Relaxed surfaces of NiTi7N8 (P21/m)

Miller indices refer to the conventional cell with roughly a = 5.2 Å, b = 3.0 Å, c = 20.4 Å, beta = 94.9°. A slab's termination, or an adsorbate's site, needn't be the most stable one. Unless it was free, the lattice is the bulk crystal's, which may come from another functional.

A (001) slab (16 N, 2 Ni and 14 Ti atoms, net moment 2.3 μB), relaxed in r2SCAN with the first 16 atoms held:
32
Lattice="3.0041 0 0 0 5.2133 0 0 0 33.1881" pbc="T T F"
Ti 2.253 2.177 12.643
Ti 0.751 4.777 12.625
N 0.751 1.301 13.837
N 2.253 3.911 13.842
Ti 2.253 0.435 15.05
Ti 0.751 3.038 15.051
N 2.253 2.171 16.28
N 0.751 4.779 16.281
Ti 0.751 1.307 17.499
Ti 2.253 3.907 17.494
N 2.253 0.434 18.712
N 0.751 3.042 18.712
Ti 2.253 2.175 19.941
Ti 0.751 4.778 19.942
N 0.751 1.302 21.151
N 2.253 3.912 21.155
Ni 2.253 2.584 7.376
Ni 0.751 4.356 7.366
N 2.253 2.155 9.154
N 0.751 4.791 9.158
Ti 0.751 1.291 10.083
Ti 2.253 3.901 10.069
N 2.253 0.431 11.43
N 0.751 3.045 11.431
Ti 2.253 0.436 22.391
Ti 0.751 3.042 22.389
N 2.253 2.172 23.507
N 0.751 4.778 23.508
Ti 0.751 1.308 25.051
Ti 2.253 3.915 25.05
N 2.253 0.437 25.797
N 0.751 3.043 25.796

A (102) slab (48 N, 6 Ni and 42 Ti atoms, net moment 5.1 μB), relaxed in r2SCAN:
96
Lattice="3.0041 0 0 0 23.6244 0 0 0 27.79" pbc="T T F"
N 2.253 8.808 7.356
Ti 0.751 9.875 7.719
N 2.253 11.666 7.801
Ti 0.751 12.993 8.056
N 2.253 14.511 8.052
Ti 0.751 15.974 8.329
N 2.253 17.445 8.266
Ni 2.253 7.267 8.42
Ti 0.751 18.901 8.541
N 2.253 20.369 8.454
N 2.253 23.308 8.623
Ti 0.751 21.823 8.711
N 2.253 2.613 8.772
Ti 0.751 1.152 8.871
N 2.253 5.446 8.944
Ti 0.751 4.094 8.998
N 0.751 10.025 9.663
Ti 2.253 11.23 9.979
N 0.751 12.854 9.999
Ni 0.751 8.241 10.078
Ti 2.253 14.36 10.216
N 0.751 15.804 10.317
Ti 2.253 17.245 10.447
N 0.751 18.759 10.516
Ti 2.253 20.257 10.643
N 0.751 21.722 10.692
N 0.751 1.059 10.839
Ti 2.253 23.19 10.804
Ti 2.253 5.732 10.911
Ti 2.253 2.534 10.96
N 0.751 4.067 10.97
N 0.751 6.894 11.308
N 2.253 11.39 11.913
Ti 0.751 12.578 12.304
N 2.253 14.182 12.315
Ti 0.751 15.665 12.393
N 2.253 17.137 12.576
Ti 0.751 18.618 12.635
N 2.253 20.106 12.749
Ti 0.751 21.589 12.777
Ti 0.751 0.983 12.926
N 2.253 23.092 12.904
N 2.253 2.461 13.061
Ti 0.751 3.952 13.078
Ni 2.253 9.976 13.068
N 2.253 5.41 13.226
Ti 0.751 6.973 13.269
N 2.253 8.221 13.56
N 0.751 12.73 14.23
Ti 2.253 13.978 14.521
N 0.751 15.542 14.564
Ni 0.751 10.975 14.722
Ti 2.253 16.999 14.712
N 0.751 18.49 14.729
Ti 2.253 19.969 14.864
N 0.751 21.484 14.886
N 0.751 0.846 15.041
Ti 2.253 22.987 15.013
Ti 2.253 2.334 15.155
N 0.751 3.814 15.214
Ti 2.253 5.286 15.397
N 0.751 6.77 15.475
Ti 2.253 8.373 15.486
N 0.751 9.561 15.877
N 2.253 14.058 16.482
N 2.253 16.884 16.82
Ti 0.751 18.417 16.83
Ti 0.751 15.219 16.879
N 2.253 19.893 16.951
Ti 0.751 21.385 16.986
Ti 0.751 0.695 17.147
N 2.253 22.854 17.098
N 2.253 2.193 17.274
Ti 0.751 3.707 17.343
N 2.253 5.147 17.473
Ti 0.751 6.591 17.574
Ni 2.253 12.71 17.712
N 2.253 8.098 17.791
Ti 0.751 9.722 17.811
N 2.253 10.926 18.127
N 0.751 15.505 18.846
Ti 2.253 16.857 18.792
Ti 2.253 19.799 18.919
N 0.751 18.339 19.018
Ti 2.253 22.753 19.079
Ti 2.253 2.05 19.249
N 0.751 21.268 19.167
N 0.751 0.582 19.336
Ni 0.751 13.685 19.37
N 0.751 3.506 19.524
Ti 2.253 4.978 19.461
N 0.751 6.44 19.738
Ti 2.253 7.959 19.734
N 0.751 9.285 19.989
Ti 2.253 11.076 20.071
N 0.751 12.143 20.434

A (103) slab (48 N, 6 Ni and 42 Ti atoms, net moment 4.6 μB), relaxed in r2SCAN:
96
Lattice="3.0041 0 0 0 26.6755 0 0 0 26.4292" pbc="T T F"
N 0.751 5.739 7.276
N 0.751 2.961 7.523
Ti 2.253 4.55 7.475
N 0.751 0.085 7.858
Ti 2.253 1.571 7.85
N 0.751 23.836 8.198
Ti 2.253 25.302 8.204
N 0.751 20.93 8.525
Ti 2.253 22.41 8.54
Ni 2.253 9.539 8.775
N 0.751 18.019 8.811
Ti 2.253 19.497 8.841
N 0.751 12.331 8.86
N 0.751 15.179 8.974
Ti 0.751 6.467 9.057
Ti 2.253 13.456 9.112
Ti 2.253 16.532 9.055
N 2.253 7.738 9.163
N 2.253 4.836 9.429
Ti 0.751 3.309 9.674
N 2.253 1.833 9.803
Ti 0.751 0.359 10.021
Ni 0.751 10.863 9.962
N 2.253 25.556 10.166
Ti 0.751 24.097 10.375
N 2.253 22.602 10.513
Ti 0.751 21.099 10.711
N 2.253 19.653 10.832
N 2.253 13.834 11.006
N 2.253 16.69 10.989
Ti 0.751 18.216 10.969
Ti 2.253 8.183 11.115
N 0.751 9.474 11.221
Ti 0.751 15.053 11.242
N 0.751 6.588 11.367
Ti 2.253 5.111 11.498
N 0.751 3.624 11.736
Ti 2.253 2.124 11.868
N 0.751 0.623 12.103
Ti 2.253 25.788 12.239
Ni 2.253 12.709 12.437
N 0.751 24.315 12.467
Ti 2.253 22.824 12.624
N 0.751 21.345 12.818
Ti 2.253 19.849 12.912
Ti 0.751 9.865 13.127
N 0.751 15.56 13.121
N 0.751 18.373 13.089
N 2.253 8.303 13.34
N 2.253 11.116 13.308
Ti 2.253 16.811 13.302
Ti 0.751 6.826 13.517
N 2.253 5.33 13.611
Ti 0.751 3.851 13.805
N 2.253 2.36 13.962
Ni 0.751 13.967 13.992
Ti 0.751 0.888 14.19
N 2.253 26.053 14.326
Ti 0.751 24.552 14.561
N 2.253 23.052 14.694
Ti 0.751 21.565 14.931
N 2.253 20.088 15.063
Ti 2.253 11.623 15.187
N 2.253 17.201 15.208
Ti 0.751 18.492 15.314
N 0.751 9.985 15.441
N 0.751 12.841 15.424
Ti 2.253 8.46 15.46
N 0.751 7.023 15.597
Ti 2.253 5.577 15.718
N 0.751 4.073 15.916
Ti 2.253 2.579 16.054
N 0.751 1.12 16.263
Ti 2.253 26.316 16.408
Ni 2.253 15.813 16.467
N 0.751 24.842 16.626
Ti 2.253 23.367 16.755
N 0.751 21.839 17
Ti 0.751 13.22 17.318
N 0.751 18.937 17.266
Ti 0.751 10.143 17.374
Ti 2.253 20.208 17.372
N 2.253 11.497 17.455
Ti 0.751 7.178 17.588
N 2.253 8.657 17.618
N 2.253 14.345 17.57
Ni 0.751 17.137 17.655
Ti 0.751 4.265 17.889
N 2.253 5.745 17.904
Ti 0.751 1.373 18.226
N 2.253 2.84 18.232
Ti 0.751 25.105 18.579
N 2.253 26.591 18.571
N 2.253 23.715 18.906
Ti 0.751 22.125 18.955
N 2.253 20.937 19.153
